Relaxed surfaces of Ge13Se3 (Cmcm)

Miller indices refer to the conventional cell with roughly a = 7.9 Å, b = 52.2 Å, c = 4.0 Å. A slab's termination, or an adsorbate's site, needn't be the most stable one. Unless it was free, the lattice is the bulk crystal's, which may come from another functional.

A (010) slab (26 Ge and 6 Se atoms), relaxed in r2SCAN:
32
Lattice="4.0573 0 0 0 7.8872 0 0 0 38.4828" pbc="T T F"
Ge 2.407 7.5 7.132
Se 1.828 1.637 8.423
Se 0.593 6.199 8.401
Ge 0.978 0.068 9.984
Ge 3.001 0.025 11.387
Se 3.032 3.967 11.361
Ge 2.993 2.06 12.827
Ge 3.098 5.873 12.827
Ge 0.972 2.019 14.227
Ge 1.061 5.918 14.227
Ge 1.014 0.024 15.645
Ge 1.013 3.968 15.689
Ge 3.043 0.025 17.059
Ge 3.042 3.968 17.081
Ge 3.056 1.995 18.511
Ge 3.029 5.942 18.51
Ge 1.027 1.998 19.913
Ge 1.001 5.939 19.913
Ge 1.015 0.024 21.342
Ge 1.014 3.969 21.365
Ge 3.043 0.025 22.735
Ge 3.043 3.968 22.779
Ge 2.996 1.974 24.197
Ge 3.085 5.963 24.197
Ge 0.959 1.93 25.597
Ge 1.064 6.004 25.597
Ge 1.056 3.968 27.037
Se 1.025 0.023 27.062
Ge 3.079 4.012 28.44
Se 3.464 2.256 30.022
Se 2.229 5.581 30.001
Ge 1.65 3.557 31.292
